Relaxed point defects in Ca3MgO4 (Cmmm)

Each is one defect in a periodic cell, named by the atoms that it adds and removes. Nearby atoms may have rearranged, and its site needn't be the most stable one. Unless it was free, the lattice is the bulk crystal's, which may come from another functional.

One interstitial S atom (Ca27Mg9O36S, charge -2), relaxed in r2SCAN:
73
Lattice="0 9.3293 -3.3015 0 0 -9.9046 -9.9036 4.6647 0" pbc="T T T"
Mg -3.32 9.484 -12.671
Ca -1.664 6.913 -11.545
O -8.456 9.267 -11.456
O -4.872 9.3 -11.467
O -1.762 9.313 -11.462
Ca -8.271 11.616 -11.512
Ca -5.009 11.682 -11.514
Mg -6.495 4.552 -9.955
Ca -3.28 4.602 -9.907
Mg 0.001 4.552 -9.914
O -6.626 6.909 -9.906
O -0.02 6.978 -9.903
O -3.313 7.072 -9.906
Ca -6.654 9.259 -9.915
Mg -3.316 9.297 -9.913
O -6.632 11.623 -9.905
O -0.005 2.43 -9.811
O -3.316 2.291 -9.746
Ca -9.744 4.589 -9.713
O -4.872 9.328 -8.352
O -1.758 9.341 -8.356
O -5.07 4.637 -8.275
Ca -8.248 6.977 -8.256
Ca -4.959 6.95 -8.262
Ca -1.669 6.955 -8.262
O -8.44 9.322 -8.326
Ca -8.262 11.651 -8.295
Ca -1.62 2.367 -8.211
O -1.544 4.65 -8.234
O -8.08 4.64 -8.144
Mg -3.317 9.56 -7.165
O -3.311 6.849 -6.72
O -6.603 6.912 -6.653
Ca -6.794 9.337 -6.718
O -9.896 11.581 -6.657
O -6.614 11.734 -6.666
O -3.314 2.212 -6.604
Ca -9.883 4.668 -6.598
Ca -3.339 4.658 -6.584
Mg -0.077 4.745 -6.573
Mg -6.623 4.768 -6.584
O -9.875 7.024 -6.605
O -8.076 4.681 -5.057
Ca -5.015 2.388 -4.998
Ca -1.602 2.402 -4.995
O -5.093 4.688 -4.968
O -1.617 4.701 -4.982
Ca -8.184 7.077 -4.961
Ca -1.628 7.119 -4.952
S -3.183 9.23 -4.973
O -8.637 9.353 -4.988
O -0.566 9.545 -4.952
Ca -4.926 7.169 -4.943
O -5.828 9.308 -4.926
Ca -4.948 11.411 -4.945
Ca -8.233 11.651 -4.95
O -3.315 2.294 -3.474
Ca -9.737 4.636 -3.497
O -9.891 7.144 -3.387
Mg -6.511 4.634 -3.263
Ca -3.308 4.619 -3.303
Mg -0.084 4.635 -3.343
O -9.9 11.543 -3.25
O -6.636 6.859 -3.243
O -3.31 6.857 -3.181
Ca -6.825 9.274 -3.155
O -6.626 11.707 -3.23
Ca -1.633 2.149 -1.652
O -7.785 4.573 -1.635
O -4.946 4.552 -1.614
O -1.548 4.582 -1.625
Ca -8.373 6.794 -1.636
Ca -4.982 6.903 -1.648

One interstitial S atom (Ca27Mg9O36S), loosely relaxed in r2SCAN:
73
Lattice="0 9.3293 -3.3015 0 0 -9.9046 -9.9036 4.6647 0" pbc="T T T"
Ca -1.655 7.012 -11.562
O -1.82 9.335 -11.559
O -8.376 9.362 -11.575
O -4.876 9.364 -11.579
Ca -8.254 11.677 -11.563
O -6.617 7.053 -10.037
O -3.313 2.263 -9.912
O -0.017 2.428 -9.916
Ca -3.22 4.674 -9.95
O -0.021 6.916 -9.899
O -3.32 7.089 -9.921
Mg -9.9 9.326 -9.901
Ca -6.616 9.333 -9.908
Mg -3.35 9.324 -9.916
Ca -0.135 9.329 -9.845
O -6.616 11.645 -9.743
Ca -1.671 2.332 -8.257
Ca -5.001 2.368 -8.265
O -4.675 4.668 -8.261
O -1.524 4.659 -8.252
Ca -5.024 6.969 -8.252
Ca -1.703 6.983 -8.252
O -4.843 9.302 -8.252
O -8.611 4.676 -8.244
S -6.738 4.7 -8.223
Ca -8.245 7.002 -8.248
O -8.389 9.31 -8.248
O -1.793 9.321 -8.217
Ca -8.343 11.584 -8.208
Ca -4.897 11.576 -8.207
O -3.321 2.245 -6.599
O -0.028 2.41 -6.598
Mg -0.015 4.628 -6.603
Ca -3.231 4.658 -6.563
O -0.056 6.919 -6.597
O -3.324 7.066 -6.597
Mg -3.308 9.279 -6.6
Ca -0.038 9.327 -6.605
Ca -6.614 9.393 -6.597
O -6.618 11.795 -6.606
O -6.62 7.195 -6.516
Mg -6.606 4.34 -6.005
Ca -8.273 7.013 -4.965
Ca -4.966 7.016 -4.96
Ca -1.679 6.996 -4.952
O -8.405 9.331 -4.95
O -1.787 9.332 -4.984
Ca -8.307 11.626 -4.976
Ca -4.926 11.623 -4.975
Ca -1.661 2.331 -4.947
O -8.183 4.635 -4.883
O -5.048 4.635 -4.878
O -1.546 4.663 -4.928
O -4.833 9.331 -4.945
Ca -0.127 9.347 -3.356
O -6.617 11.63 -3.431
O -3.286 2.268 -3.294
O -0.023 2.398 -3.31
Mg -6.616 4.677 -3.303
Ca -3.289 4.678 -3.303
Mg -0.016 4.686 -3.311
O -6.621 6.883 -3.312
O -0.017 6.941 -3.31
O -3.303 7.08 -3.308
Ca -6.623 9.316 -3.322
Mg -3.345 9.355 -3.301
Ca -1.659 2.342 -1.657
O -8.18 4.668 -1.721
O -5.044 4.668 -1.731
O -1.536 4.675 -1.683
Ca -8.292 7.045 -1.675
Ca -4.94 7.048 -1.679
Mg -6.599 4.622 -0.562

One interstitial S atom (Ca27Mg9O36S, charge +4), loosely relaxed in r2SCAN:
73
Lattice="0 9.3293 -3.3015 0 0 -9.9046 -9.9036 4.6647 0" pbc="T T T"
Mg -3.299 9.639 -12.552
O -8.385 9.302 -11.559
Ca -1.655 6.954 -11.549
O -4.891 9.317 -11.534
O -1.712 9.317 -11.526
Ca -8.264 11.645 -11.549
O -3.304 2.189 -9.882
O -0.018 2.347 -9.916
Mg -6.602 4.672 -9.915
Ca -3.299 4.677 -9.88
O -6.597 6.887 -9.904
O -0.008 6.9 -9.901
Mg -9.886 9.339 -9.932
Ca -6.64 9.307 -9.926
Mg -3.303 9.27 -9.865
O -6.641 11.73 -9.918
Ca -9.795 4.649 -9.838
O -3.303 7.075 -9.848
O -4.855 9.312 -8.352
O -8.119 4.649 -8.259
Ca -8.243 6.979 -8.262
Ca -5.027 6.976 -8.297
Ca -1.578 6.976 -8.298
O -8.381 9.312 -8.271
O -1.763 9.311 -8.331
Ca -8.263 11.646 -8.26
Ca -5.032 11.668 -8.304
Ca -5.023 2.383 -8.229
Ca -1.579 2.384 -8.233
O -5.005 4.684 -8.206
O -1.6 4.686 -8.196
Mg -3.321 9.674 -7.19
Mg -9.885 9.276 -6.652
Ca -6.702 9.316 -6.684
O -3.301 2.182 -6.628
Ca -3.302 4.461 -6.585
Ca -9.868 4.649 -6.62
Mg -6.637 4.605 -6.637
O -6.572 6.943 -6.593
O -0.027 6.929 -6.594
O -9.867 7.068 -6.622
O -6.6 11.703 -6.591
O -3.306 7.651 -6.024
O -4.614 9.441 -5.36
O -1.967 9.391 -5.254
Ca -1.578 2.335 -5
O -5.047 4.578 -4.998
O -1.537 4.577 -4.993
Ca -8.273 6.992 -4.953
O -8.138 4.654 -4.947
Ca -5.163 6.706 -4.856
Ca -1.446 6.714 -4.859
S -3.321 8.738 -4.879
O -8.313 9.312 -4.949
Ca -8.229 11.632 -4.942
O -3.297 2.255 -3.378
Ca -9.824 4.647 -3.377
O -0.013 2.368 -3.284
Ca -3.302 4.573 -3.303
O -3.293 6.819 -3.348
O -6.629 6.959 -3.267
O -9.883 11.619 -3.27
O -6.581 11.687 -3.312
Mg -6.665 4.565 -3.232
Mg -9.869 9.224 -3.22
Ca -6.714 9.321 -3.231
Ca -4.971 2.419 -1.652
O -8.185 4.63 -1.665
Ca -1.635 2.407 -1.649
O -1.538 4.644 -1.637
O -5.079 4.65 -1.636
Ca -8.257 6.958 -1.634
Ca -4.951 6.955 -1.647

One interstitial S atom (Ca27Mg9O36S, charge -1, atomic moments summing to 0.8 μB), relaxed in r2SCAN:
73
Lattice="0 9.3293 -3.3015 0 0 -9.9046 -9.9036 4.6647 0" pbc="T T T"
Mg -3.306 9.54 -12.646
Ca -1.653 6.929 -11.554
O -8.422 9.286 -11.48
O -4.866 9.32 -11.474
O -1.744 9.323 -11.473
Ca -8.272 11.63 -11.524
Mg -6.537 4.596 -9.942
Ca -3.287 4.634 -9.902
Mg -0.001 4.587 -9.913
O -6.61 6.908 -9.908
O -0.013 6.947 -9.906
O -9.901 7.045 -9.867
O -3.304 7.083 -9.904
Ca -6.632 9.286 -9.908
Mg -3.305 9.298 -9.909
O -6.629 11.665 -9.906
O -3.303 2.309 -9.757
Ca -9.739 4.616 -9.811
O -5.074 4.647 -8.273
O -1.529 4.648 -8.254
Ca -8.242 6.975 -8.259
Ca -4.952 6.956 -8.252
O -8.411 9.312 -8.317
O -4.866 9.335 -8.341
O -1.739 9.339 -8.338
Ca -8.266 11.648 -8.286
Ca -5.009 2.372 -8.218
Ca -1.6 2.373 -8.216
O -8.101 4.643 -8.181
Ca -1.653 6.959 -8.25
Mg -3.303 9.578 -7.176
O -3.303 6.83 -6.705
Ca -6.766 9.324 -6.688
O -3.303 2.203 -6.605
Ca -3.319 4.633 -6.595
Ca -9.883 4.655 -6.601
Mg -6.626 4.728 -6.595
Mg -0.047 4.717 -6.575
O -6.608 6.903 -6.637
O -9.866 7.046 -6.606
O -9.883 11.552 -6.638
O -6.619 11.745 -6.639
Ca -5.014 2.389 -4.993
Ca -1.587 2.388 -4.991
O -8.101 4.666 -5.029
O -5.087 4.675 -4.966
O -1.572 4.674 -4.973
Ca -8.202 7.027 -4.958
Ca -1.667 7.061 -4.951
S -3.296 9.233 -4.962
O -8.529 9.326 -4.961
O -0.97 9.317 -4.955
Ca -4.933 7.063 -4.947
O -5.628 9.311 -4.939
Ca -4.96 11.517 -4.947
Ca -8.256 11.64 -4.949
O -3.303 2.293 -3.459
Ca -9.725 4.643 -3.393
Mg -6.54 4.643 -3.267
Ca -3.302 4.611 -3.304
Mg -0.064 4.644 -3.324
O -6.621 6.868 -3.261
O -9.889 7.08 -3.334
O -9.893 11.53 -3.264
O -6.626 11.724 -3.261
O -3.304 6.835 -3.195
Ca -6.785 9.298 -3.207
Ca -4.959 6.93 -1.651
Ca -1.648 2.19 -1.65
O -7.969 4.624 -1.638
O -5.011 4.579 -1.621
O -1.545 4.581 -1.627
Ca -8.292 6.921 -1.637

One interstitial S atom (Ca27Mg9O36S, charge +1, atomic moments summing to 0.8 μB), loosely relaxed in r2SCAN:
73
Lattice="0 9.3293 -3.3015 0 0 -9.9046 -9.9036 4.6647 0" pbc="T T T"
Ca -1.663 7.008 -11.564
O -8.368 9.343 -11.565
O -4.881 9.348 -11.567
O -1.8 9.334 -11.56
Ca -8.293 11.62 -11.556
Ca -4.959 11.644 -11.561
Ca -3.228 4.67 -9.951
O -6.618 6.997 -9.99
O -3.319 2.261 -9.911
O -0.022 2.418 -9.918
Mg -0.022 4.661 -9.903
O -0.021 6.921 -9.9
O -3.319 7.084 -9.922
Ca -6.62 9.335 -9.908
Mg -3.327 9.325 -9.917
Ca -0.129 9.33 -9.844
O -6.619 11.697 -9.798
Ca -1.675 2.334 -8.258
O -4.76 4.668 -8.254
O -1.542 4.663 -8.252
Ca -4.963 7.025 -8.259
Ca -1.693 6.988 -8.252
Ca -8.294 7.055 -8.26
O -8.383 9.323 -8.258
O -4.854 9.315 -8.267
O -8.513 4.675 -8.24
S -6.701 4.71 -8.218
O -1.796 9.324 -8.223
Ca -8.334 11.589 -8.21
Ca -4.907 11.583 -8.207
O -3.321 2.25 -6.597
O -0.027 2.408 -6.602
Mg -0.022 4.643 -6.593
Ca -3.236 4.66 -6.562
O -0.048 6.911 -6.598
O -6.623 7.09 -6.581
O -3.321 7.067 -6.596
Mg -3.304 9.296 -6.594
Ca -0.048 9.328 -6.603
Ca -6.614 9.369 -6.607
O -6.621 11.771 -6.603
Mg -6.605 4.375 -5.982
Ca -8.284 7.008 -4.964
Ca -4.961 7.014 -4.959
Ca -1.671 7 -4.951
O -8.378 9.327 -4.954
O -1.796 9.334 -4.975
Ca -8.309 11.628 -4.974
Ca -4.929 11.627 -4.975
Ca -1.66 2.33 -4.944
O -8.185 4.638 -4.874
O -5.043 4.64 -4.868
O -1.541 4.664 -4.936
O -4.864 9.33 -4.944
Ca -0.119 9.342 -3.358
O -6.622 11.728 -3.373
O -3.294 2.256 -3.296
O -0.021 2.407 -3.309
Mg -6.616 4.678 -3.297
Ca -3.282 4.671 -3.298
Mg -0.019 4.67 -3.318
O -6.623 6.902 -3.317
O -0.014 6.942 -3.305
O -3.308 7.082 -3.313
Ca -6.625 9.323 -3.311
Mg -3.34 9.339 -3.306
Ca -1.666 2.342 -1.66
O -8.183 4.668 -1.731
O -5.044 4.669 -1.737
O -1.533 4.673 -1.672
Ca -8.294 7.036 -1.676
Ca -4.942 7.04 -1.683
Mg -6.604 4.634 -0.581

One interstitial S atom (Ca27Mg9O36S, charge +3, atomic moments summing to 0.8 μB), loosely relaxed in r2SCAN:
73
Lattice="0 9.3293 -3.3015 0 0 -9.9046 -9.9036 4.6647 0" pbc="T T T"
Mg -3.3 9.992 -12.191
Ca -1.645 6.992 -11.566
O -8.387 9.311 -11.578
Ca -8.289 11.641 -11.576
O -4.961 9.351 -11.503
O -1.639 9.351 -11.507
O -0.002 2.347 -9.944
Ca -9.819 4.649 -9.865
Mg -6.599 4.709 -9.939
Ca -3.302 4.716 -9.918
O -6.607 6.897 -9.936
O -0.001 6.894 -9.927
O -3.303 7.126 -9.917
Ca -6.644 9.313 -9.907
Mg -9.898 9.371 -9.944
O -6.653 11.747 -9.905
O -3.302 2.361 -9.837
Mg -3.305 9.243 -9.704
O -8.149 4.645 -8.27
O -5.07 4.688 -8.273
O -1.529 4.687 -8.27
Ca -8.232 6.974 -8.278
Ca -4.976 6.964 -8.273
Ca -1.626 6.965 -8.27
O -8.356 9.31 -8.257
O -4.847 9.3 -8.269
O -1.761 9.301 -8.266
Ca -8.255 11.644 -8.266
Ca -4.972 11.633 -8.295
Ca -5.113 2.465 -8.226
Ca -1.493 2.463 -8.222
Mg -3.305 9.353 -6.957
O -3.306 2.106 -6.736
Ca -3.299 4.615 -6.655
Ca -6.676 9.303 -6.666
Mg -6.666 4.634 -6.612
Ca -9.874 4.651 -6.593
O -6.62 6.915 -6.618
O -3.304 7.043 -6.625
O -9.857 7.082 -6.598
Mg -9.852 9.298 -6.617
O -9.885 11.583 -6.618
O -6.575 11.678 -6.602
O -4.605 9.276 -5.125
O -2.001 9.274 -5.123
Ca -1.638 2.303 -4.996
O -5.05 4.581 -4.999
O -1.543 4.583 -4.991
Ca -5.027 6.79 -5.034
Ca -1.577 6.792 -5.038
Ca -8.257 6.991 -4.95
O -8.325 9.316 -4.96
Ca -8.244 11.644 -4.967
O -8.14 4.653 -4.939
S -3.304 8.86 -4.306
Ca -9.827 4.637 -3.364
O -3.302 6.844 -3.359
O -3.303 2.161 -3.334
O -0.03 2.352 -3.299
Ca -3.307 4.537 -3.337
Mg -6.604 4.621 -3.302
Mg -0.012 4.62 -3.294
O -6.571 6.948 -3.335
O -0.035 6.945 -3.343
O -6.604 11.683 -3.336
Ca -6.695 9.319 -3.25
O -8.167 4.647 -1.676
O -5.061 4.656 -1.678
O -1.561 4.656 -1.684
Ca -8.256 6.973 -1.673
Ca -4.963 6.989 -1.663
Ca -4.956 2.389 -1.647
Ca -1.649 2.389 -1.648

One interstitial S atom (Ca54Mg18O72S, charge +2), relaxed in r2SCAN:
145
Lattice="9.9036 -4.6647 6.6031 9.9036 4.6647 -6.6031 -6.6024 9.3293 6.6031" pbc="T T T"
O 8.14 4.665 -4.952
Ca 8.252 6.997 -4.945
O 6.617 2.416 -3.317
Mg 6.583 4.679 -3.318
O 6.609 6.923 -3.295
Ca 6.603 9.331 -3.29
O 13.206 2.417 -3.231
Ca 9.812 4.664 -3.245
Ca 4.992 2.378 -1.699
O 5.053 4.677 -1.662
Ca 8.253 2.332 -1.65
Ca 11.512 2.284 -1.601
Ca 14.901 2.286 -1.6
O 8.136 4.67 -1.617
Ca 4.953 7.004 -1.65
Ca 8.246 7.009 -1.64
O 4.86 9.341 -1.626
O 11.604 4.65 -1.541
O 3.299 2.253 -0.069
Ca 13.206 -0.007 0.01
Mg 16.486 -0.013 0.02
O 9.89 2.249 0.017
O 16.522 2.248 0.018
O 6.603 2.397 -0.011
O 13.206 2.414 0.022
Ca 3.302 4.692 -0.029
Mg 6.614 4.692 -0.017
Ca 9.881 4.663 0.044
O 6.603 6.933 0.005
O 3.305 7.079 -0.002
O 9.897 7.079 0.005
Mg 3.288 9.308 -0.005
Ca 6.6 9.307 0.006
O 3.309 11.604 0
Mg 13.205 4.657 0.219
O 8.368 -0.001 1.649
O 11.455 -0.002 1.649
Ca 1.6 2.4 1.629
Ca 5.002 2.399 1.628
O 1.568 4.666 1.639
O 5.036 4.667 1.635
Ca 1.653 6.999 1.64
O 1.767 9.329 1.634
Ca 1.649 11.662 1.644
O 1.498 0.001 1.651
S 3.298 0.005 1.653
O 5.105 0 1.651
O 14.956 0.001 1.653
Ca 8.255 2.331 1.657
Ca 11.549 2.324 1.669
Ca 14.863 2.327 1.67
O 8.138 4.665 1.667
O 11.663 4.665 1.693
O 14.744 4.665 1.695
Ca 4.953 6.997 1.651
Ca 8.251 6.997 1.66
Ca 11.546 7.005 1.657
O 4.869 9.328 1.666
O 8.335 9.331 1.661
Ca 4.902 11.595 1.672
O 9.889 -2.247 3.283
Mg 9.925 0.013 3.283
Ca 13.205 0.006 3.292
O 3.3 2.159 3.29
O 9.899 2.253 3.306
O 0.006 2.401 3.305
O 6.595 2.391 3.3
O 13.207 2.41 3.309
Mg -0.004 4.68 3.296
Ca 3.304 4.688 3.293
Mg 6.617 4.686 3.305
Ca 9.901 4.665 3.312
Mg 13.194 4.656 3.335
O 0.007 6.916 3.294
O 6.601 6.918 3.304
O 13.2 6.931 3.297
O 3.302 7.062 3.295
O 9.902 7.076 3.302
Ca 0.024 9.332 3.257
Mg 3.289 9.302 3.318
Ca 6.602 9.303 3.331
Mg 9.913 9.302 3.321
O 3.301 11.597 3.312
Ca 6.694 -0.002 3.359
Mg 3.301 -0.092 3.96
O -1.702 9.342 4.84
Ca 11.512 -2.289 4.902
O 11.455 0.009 4.939
O 1.556 4.653 4.932
O 5.044 4.653 4.926
O 8.145 4.663 4.945
Ca -1.618 6.984 4.926
Ca 1.659 6.985 4.94
Ca 11.549 6.993 4.945
Ca 14.823 6.986 4.927
O 1.767 9.324 4.918
O 11.435 9.329 4.918
Ca 8.254 -2.332 4.951
O 8.373 0.001 4.985
Ca 1.621 2.344 4.976
Ca 4.984 2.341 4.974
Ca 8.258 2.337 4.957
Ca 11.555 2.334 4.951
O -1.556 4.675 4.971
O 11.664 4.666 4.959
Ca 4.951 6.99 4.95
Ca 8.253 6.995 4.953
O 4.851 9.316 4.964
O 8.353 9.32 4.966
O 4.898 -0.017 5.065
Mg -3.3 9.4 5.947
Ca 0.091 9.329 6.547
Ca 13.113 9.332 6.543
O 9.904 -2.267 6.593
Ca 6.626 -0.005 6.645
Mg 9.894 0.028 6.581
O 3.3 2.244 6.605
O 9.906 2.254 6.601
O 6.608 2.399 6.605
Mg 0.005 4.65 6.606
Ca 3.301 4.663 6.589
Mg 6.613 4.673 6.568
Ca 9.907 4.665 6.593
O -0.005 6.929 6.598
O 6.601 6.918 6.595
O 3.295 7.071 6.595
O 9.91 7.076 6.598
O -3.3 7.182 6.611
Mg 3.32 9.314 6.62
Ca 8.262 2.325 8.245
O 1.536 4.666 8.228
O 5.065 4.664 8.209
O 8.146 4.664 8.212
Ca 1.652 6.996 8.245
Ca 4.945 7.001 8.233
Ca 8.26 7.005 8.235
O 8.368 -0.001 8.277
Ca 4.953 2.333 8.253
Ca -1.599 6.934 8.275
Mg 6.607 4.674 9.686
O 6.605 2.42 9.901
Ca 3.28 4.67 9.861
O 0.001 6.931 9.913
O 6.602 6.914 9.881
O 5.005 4.68 11.444

One interstitial Co atom (Ca27CoMg9O36, charge +3, atomic moments summing to 3.8 μB), loosely relaxed in r2SCAN:
73
Lattice="0 9.3293 -3.3015 0 0 -9.9046 -9.9036 4.6647 0" pbc="T T T"
Mg -3.303 9.516 -12.572
O -8.389 9.301 -11.557
Ca -1.641 6.971 -11.544
O -4.88 9.332 -11.454
O -1.725 9.331 -11.455
Ca -8.261 11.636 -11.549
O -3.303 2.135 -9.866
O -0.018 2.384 -9.906
Ca -9.837 4.647 -9.867
Mg -6.61 4.656 -9.907
Ca -3.3 4.653 -9.894
O -6.584 6.897 -9.914
O -0.023 6.9 -9.91
O -3.305 7.052 -9.903
Mg -9.891 9.325 -9.909
Ca -6.649 9.321 -9.911
Mg -3.304 9.31 -9.906
O -6.632 11.754 -9.915
O -4.879 9.328 -8.354
O -1.727 9.329 -8.352
O -8.135 4.644 -8.264
Ca -8.249 6.977 -8.278
Ca -4.976 6.979 -8.266
Ca -1.631 6.98 -8.267
O -8.374 9.312 -8.261
Ca -8.256 11.649 -8.271
Ca -5.015 11.674 -8.294
Ca -5.003 2.373 -8.225
Ca -1.602 2.371 -8.227
O -5.027 4.674 -8.229
O -1.577 4.675 -8.225
Mg -3.303 9.512 -7.229
Mg -6.659 4.628 -6.661
Mg -9.859 9.292 -6.662
O -3.302 2.256 -6.603
Ca -3.305 4.586 -6.6
Ca -9.866 4.66 -6.606
O -6.62 6.902 -6.626
O -9.872 7.092 -6.616
Ca -6.675 9.314 -6.642
O -9.886 11.565 -6.624
O -6.596 11.711 -6.597
O -3.305 7.413 -6.446
Ca -1.592 2.342 -4.993
Ca -1.454 6.794 -4.953
O -4.978 9.283 -4.953
O -1.628 9.282 -4.958
O -5.007 4.613 -4.932
O -1.594 4.61 -4.936
O -8.132 4.652 -4.948
Ca -5.154 6.797 -4.949
Ca -8.276 6.989 -4.948
Co -3.303 8.687 -4.949
O -8.35 9.31 -4.946
Ca -8.222 11.635 -4.943
Ca -4.961 11.659 -4.941
O -3.303 7.413 -3.456
O -3.302 2.141 -3.34
O -0.011 2.381 -3.29
Ca -3.303 4.542 -3.303
Ca -9.829 4.648 -3.338
Mg -6.622 4.607 -3.251
O -6.619 6.906 -3.271
Ca -6.674 9.312 -3.256
O -9.898 11.57 -3.277
O -6.59 11.714 -3.299
Mg -9.89 9.269 -3.244
O -5.014 4.644 -1.672
O -1.596 4.645 -1.675
Ca -1.64 2.329 -1.639
O -8.143 4.632 -1.649
Ca -8.267 6.962 -1.633
Ca -4.969 6.971 -1.643

One interstitial Co atom (Ca27CoMg9O36, charge +1, atomic moments summing to 1.9 μB), loosely relaxed in r2SCAN:
73
Lattice="0 9.3293 -3.3015 0 0 -9.9046 -9.9036 4.6647 0" pbc="T T T"
Ca -9.841 13.964 -13.159
Ca -4.968 6.947 -11.519
Ca -1.642 6.948 -11.52
O -8.386 9.301 -11.533
O -4.837 9.307 -11.527
O -1.768 9.306 -11.526
Ca -8.255 11.641 -11.535
Ca -4.965 11.667 -11.544
Mg -3.304 9.292 -10.037
O -3.304 2.18 -9.887
O -0.014 2.38 -9.89
Mg -6.585 4.639 -9.886
Ca -3.302 4.642 -9.884
Mg -0.014 4.644 -9.891
O -6.594 6.908 -9.88
O -0.015 6.909 -9.879
O -3.303 7.06 -9.87
Ca -6.638 9.315 -9.917
O -6.631 11.741 -9.922
O -4.893 9.363 -8.387
O -1.716 9.364 -8.391
Ca -8.246 6.985 -8.257
O -8.359 9.316 -8.251
Ca -8.267 11.646 -8.252
Ca -1.637 2.337 -8.246
O -8.125 4.649 -8.239
O -5.034 4.66 -8.235
O -1.568 4.66 -8.234
Ca -4.948 6.99 -8.214
Ca -1.657 6.991 -8.213
Mg -3.304 9.816 -7.397
O -3.301 2.251 -6.586
Ca -9.875 4.653 -6.616
Mg -6.63 4.673 -6.627
Ca -3.302 4.655 -6.577
O -6.612 6.899 -6.6
O -9.872 7.08 -6.624
Mg -9.872 9.334 -6.628
Ca -6.635 9.304 -6.602
O -9.89 11.561 -6.597
O -6.602 11.71 -6.591
Ca -9.874 13.967 -6.603
O -3.303 7.028 -6.462
Co -3.301 8.788 -5.383
Ca -5.054 2.426 -5.011
Ca -1.551 2.426 -5.012
O -8.167 4.649 -4.946
O -5.08 4.652 -4.94
O -1.526 4.652 -4.938
Ca -5.055 6.892 -4.882
Ca -1.548 6.893 -4.884
Ca -8.25 6.981 -4.938
O -8.352 9.309 -4.943
O -5.06 9.256 -4.86
O -1.543 9.256 -4.863
Ca -8.241 11.637 -4.93
Ca -4.951 11.621 -4.946
O -3.304 2.328 -3.403
O -0.007 2.378 -3.288
Ca -3.305 4.662 -3.281
Ca -6.666 9.301 -3.251
O -6.594 11.712 -3.286
Mg -6.632 4.635 -3.244
O -6.64 6.871 -3.243
O -3.305 7.038 -3.246
Mg -9.89 9.296 -3.242
O -9.876 11.534 -3.247
Mg -3.302 9.34 -2.969
Ca -1.657 2.291 -1.644
O -8.14 4.635 -1.64
O -5.05 4.621 -1.62
O -1.561 4.622 -1.623
Ca -8.272 6.964 -1.617

One interstitial Co atom (Ca27CoMg9O36, charge -1), loosely relaxed in r2SCAN:
73
Lattice="0 9.3293 -3.3015 0 0 -9.9046 -9.9036 4.6647 0" pbc="T T T"
Ca -9.838 13.954 -13.166
Mg -3.31 9.567 -12.721
Ca -1.651 6.951 -11.555
O -8.395 9.296 -11.517
O -4.852 9.336 -11.479
O -1.761 9.335 -11.481
Ca -8.27 11.636 -11.55
O -0.006 2.377 -9.893
Mg -6.575 4.618 -9.927
Mg -0.022 4.621 -9.918
Ca -3.299 4.66 -9.896
O -6.613 6.903 -9.912
O -0.002 6.91 -9.902
O -3.303 7.078 -9.904
Ca -6.629 9.302 -9.906
Mg -3.305 9.311 -9.939
O -6.645 11.715 -9.91
Ca -9.886 13.976 -9.908
O -3.303 2.357 -9.743
O -4.86 9.346 -8.375
O -1.746 9.347 -8.375
O -5.093 4.658 -8.265
O -1.508 4.657 -8.259
Ca -8.24 6.978 -8.261
O -8.353 9.309 -8.265
Ca -8.26 11.636 -8.252
Ca -5.009 2.38 -8.219
Ca -1.595 2.377 -8.217
O -8.137 4.644 -8.219
Ca -4.951 6.968 -8.248
Ca -1.655 6.968 -8.243
Mg -3.302 9.63 -7.195
O -3.303 6.797 -6.686
O -3.302 2.214 -6.609
Ca -3.304 4.598 -6.601
Mg -6.619 4.701 -6.597
O -6.607 6.894 -6.613
O -9.855 7.063 -6.606
Ca -6.619 9.304 -6.614
Mg -9.886 9.359 -6.588
O -9.889 11.555 -6.614
O -6.596 11.714 -6.603
Ca -9.874 13.963 -6.619
Ca -5.022 2.389 -5
Ca -1.579 2.39 -5.001
O -8.154 4.645 -4.972
O -5.097 4.655 -4.966
O -1.518 4.654 -4.969
Co -3.3 9.167 -5.032
O -8.384 9.308 -4.954
Ca -8.224 6.978 -4.94
Ca -4.904 6.992 -4.942
Ca -1.695 6.991 -4.949
O -5.203 9.262 -4.867
O -1.396 9.259 -4.894
Ca -4.889 11.549 -4.947
Ca -8.251 11.633 -4.947
O -3.302 2.345 -3.486
O -0.008 2.38 -3.307
Mg -6.582 4.645 -3.271
Ca -3.305 4.618 -3.302
Mg -0.035 4.646 -3.289
O -6.62 6.867 -3.268
Ca -6.683 9.295 -3.256
O -9.896 11.526 -3.28
O -6.609 11.714 -3.29
O -3.303 6.846 -3.207
Ca -1.719 2.216 -1.65
Ca -4.961 6.952 -1.652
O -8.108 4.631 -1.642
O -5.055 4.606 -1.625
O -1.55 4.606 -1.629
Ca -8.285 6.956 -1.644
